Relaxed crystal structures

MnFe4Ir8 (Cm), relaxed in r2SCAN:
{"group": "Im", "cell": {"a": 9.656, "b": 3.72, "c": 9.821, "beta": 90.34}, "sites": [["Mn", "2a", 0, 0, 0], ["Fe", "2a", 0.7651, 0, 0.1508], ["Fe", "2a", 0.2258, 0, 0.8453], ["Fe", "2a", 0.1471, 0, 0.2287], ["Fe", "2a", 0.383, 0, 0.0755], ["Ir", "2a", 0.8389, 0, 0.7653], ["Ir", "2a", 0.6098, 0, 0.9184], ["Ir", "2a", 0.9151, 0, 0.3829], ["Ir", "2a", 0.0764, 0, 0.6153], ["Ir", "2a", 0.3065, 0, 0.46], ["Ir", "2a", 0.6875, 0, 0.5356], ["Ir", "2a", 0.5367, 0, 0.3066], ["Ir", "2a", 0.4553, 0, 0.6916]]}
